Relaxed structures: Ta3VCr7Al

One point defect at a time was put into Ta3VCr7Al: Cr vacancy (site 1 of 3); Cr vacancy (site 2 of 3); Ta vacancy (next to 1 Al, 12 Cr and 3 Ta). The perfect cell has 36 atoms. Its lattice was held, and the atoms relaxed.

Ta3VCr7Al (P3m1), relaxed in r2SCAN:
{"group": "P3m1", "cell": {"a": 4.857, "c": 7.975}, "sites": [["Al", "1c", "2/3", "1/3", 0.1248], ["Cr", "1b", "1/3", "2/3", 0.5591], ["Cr", "3d", 0.1636, 0.3272, 0.3106], ["Cr", "3d", 0.504, 0.008, 0.8087], ["Ta", "1a", 0, 0, 0.6202], ["Ta", "1a", 0, 0, 0.999], ["Ta", "1c", "2/3", "1/3", 0.4979], ["V", "1b", "1/3", "2/3", 0.0607]]}

Ta3VCr7Al (P3m1), relaxed in PBEsol:
{"group": "P3m1", "cell": {"a": 4.836, "c": 7.908}, "sites": [["Al", "1b", "1/3", "2/3", 0.8749], ["Cr", "1c", "2/3", "1/3", 0.441], ["Cr", "3d", 0.0077, 0.5039, 0.1909], ["Cr", "3d", 0.3272, 0.1636, 0.6898], ["Ta", "1a", 0, 0, 0.0007], ["Ta", "1a", 0, 0, 0.3798], ["Ta", "1b", "1/3", "2/3", 0.5018], ["V", "1c", "2/3", "1/3", 0.9399]]}

A neutral Cr vacancy (site 1 of 3) in Ta3VCr7Al (P3m1), 36-atom cell, relaxed in r2SCAN:
{"group": "P31m", "cell": {"a": 8.412, "c": 7.975}, "sites": [["Al", "3c", 0, 0.3338, 0.1252], ["Cr", "2b", "1/3", "2/3", 0.5585], ["Cr", "3c", 0, 0.1668, 0.7999], ["Cr", "3c", 0, 0.8353, 0.3196], ["Cr", "6d", 0.1624, 0.4949, 0.8094], ["Cr", "6d", 0.1625, 0.6688, 0.3098], ["Ta", "3c", 0, 0.3375, 0.498], ["Ta", "3c", 0, 0.6637, 0.6201], ["Ta", "3c", 0, 0.6687, 0.9979], ["V", "1a", 0, 0, 0.0628], ["V", "2b", "1/3", "2/3", 0.0614]]}

A neutral Cr vacancy (site 1 of 3) in Ta3VCr7Al (P3m1), 36-atom cell, relaxed in PBEsol:
{"group": "P31m", "cell": {"a": 8.377, "c": 7.908}, "sites": [["Al", "3c", 0, 0.6664, 0.1251], ["Cr", "2b", "1/3", "2/3", 0.5588], ["Cr", "3c", 0, 0.1645, 0.319], ["Cr", "3c", 0, 0.8337, 0.8], ["Cr", "6d", 0.1625, 0.6676, 0.8098], ["Cr", "6d", 0.1626, 0.4938, 0.3098], ["Ta", "3c", 0, 0.3313, 0.998], ["Ta", "3c", 0, 0.336, 0.6201], ["Ta", "3c", 0, 0.6629, 0.4981], ["V", "1a", 0, 0, 0.0618], ["V", "2b", "1/3", "2/3", 0.0612]]}

A neutral Cr vacancy (site 2 of 3) in Ta3VCr7Al (P3m1), 36-atom cell, relaxed in r2SCAN:
35
Lattice="0 0 7.9746 0 8.4118 0 -7.2848 -4.2059 0" pbc="T T T"
Ta -2.428 4.206 0.029
Cr -3.637 -2.059 1.543
Cr -7.193 -0.135 1.516
Cr -2.412 -0.03 1.524
Cr -6.036 2.104 1.524
Cr -3.668 2.109 1.518
Cr -1.052 2.091 1.516
Cr -4.892 4.179 1.543
Cr -1.232 6.328 1.518
Ta -4.837 0.03 3.042
Ta -2.415 4.198 3.013
Ta -0.017 8.38 3.042
Cr -4.907 -2.775 3.397
Cr -7.284 1.38 3.487
Cr -2.409 1.412 3.487
Ta -4.854 2.821 4.015
Ta -0.004 2.806 4.036
Ta -2.442 6.999 4.015
Cr -6.074 -3.502 5.51
Cr -4.861 -1.4 5.51
Cr -6.047 0.702 5.486
Cr -3.667 0.681 5.501
Cr -1.203 0.68 5.486
Cr -7.28 2.835 5.501
Cr -2.44 2.842 5.487
Cr -3.643 4.907 5.515
Cr -1.253 4.898 5.487
Al -0.032 2.822 6.931
Al -2.448 -1.41 6.984
Al -4.86 2.825 6.984
V -2.411 1.426 7.503
V -0.013 5.581 7.503
V -4.928 -2.763 7.632
Ta -4.826 0.062 7.966
Ta -0.038 8.355 7.966

A neutral Cr vacancy (site 2 of 3) in Ta3VCr7Al (P3m1), 36-atom cell, relaxed in PBEsol:
35
Lattice="0 0 7.9083 0 8.3769 0 -7.2546 -4.1885 0" pbc="T T T"
Ta -2.418 4.188 0.028
Cr -3.639 -2.05 1.526
Cr -7.169 -0.133 1.502
Cr -2.403 -0.034 1.507
Cr -6.009 2.098 1.507
Cr -3.646 2.103 1.503
Cr -1.051 2.087 1.502
Cr -4.881 4.177 1.526
Cr -1.226 6.294 1.503
Ta -4.818 0.03 3.014
Ta -2.407 4.182 2.987
Ta -0.017 8.346 3.014
Cr -4.885 -2.764 3.394
Cr -7.254 1.374 3.458
Cr -2.399 1.406 3.458
Ta -4.834 2.809 3.977
Ta -0.003 2.794 4
Ta -2.432 6.97 3.977
Cr -6.022 0.698 5.444
Cr -1.198 0.678 5.444
Cr -2.427 2.828 5.445
Cr -1.244 4.876 5.445
Cr -6.058 -3.489 5.465
Cr -4.844 -1.386 5.465
Cr -3.647 0.68 5.458
Cr -7.249 2.819 5.458
Cr -3.62 4.882 5.468
Al -2.438 -1.407 6.923
Al -4.837 2.814 6.923
Al -0.026 2.807 6.878
V -2.402 1.417 7.445
V -0.01 5.56 7.445
V -4.902 -2.754 7.555
Ta -4.808 0.057 7.9
Ta -0.036 8.324 7.9

A neutral Ta vacancy (next to 1 Al, 12 Cr and 3 Ta) in Ta3VCr7Al (P3m1), 36-atom cell, relaxed in r2SCAN:
{"group": "P31m", "cell": {"a": 8.412, "c": 7.975}, "sites": [["Al", "1a", 0, 0, 0.1239], ["Al", "2b", "1/3", "2/3", 0.1246], ["Cr", "3c", 0, 0.4958, 0.312], ["Cr", "3c", 0, 0.6684, 0.5607], ["Cr", "3c", 0, 0.8382, 0.8062], ["Cr", "6d", 0.1634, 0.3315, 0.3119], ["Cr", "6d", 0.1689, 0.6625, 0.8087], ["Ta", "2b", "1/3", "2/3", 0.4984], ["Ta", "3c", 0, 0.3248, 0.6181], ["Ta", "3c", 0, 0.3317, 0.9978], ["V", "3c", 0, 0.6662, 0.0609]]}

A neutral Ta vacancy (next to 1 Al, 12 Cr and 3 Ta) in Ta3VCr7Al (P3m1), 36-atom cell, relaxed in PBEsol:
{"group": "P31m", "cell": {"a": 8.377, "c": 7.908}, "sites": [["Al", "1a", 0, 0, 0.1277], ["Al", "2b", "1/3", "2/3", 0.1249], ["Cr", "3c", 0, 0.1619, 0.8068], ["Cr", "3c", 0, 0.3314, 0.5602], ["Cr", "3c", 0, 0.5034, 0.3111], ["Cr", "6d", 0.1632, 0.8308, 0.3116], ["Cr", "6d", 0.1689, 0.506, 0.8088], ["Ta", "2b", "1/3", "2/3", 0.4988], ["Ta", "3c", 0, 0.6679, 0.9979], ["Ta", "3c", 0, 0.675, 0.618], ["V", "3c", 0, 0.3333, 0.0604]]}
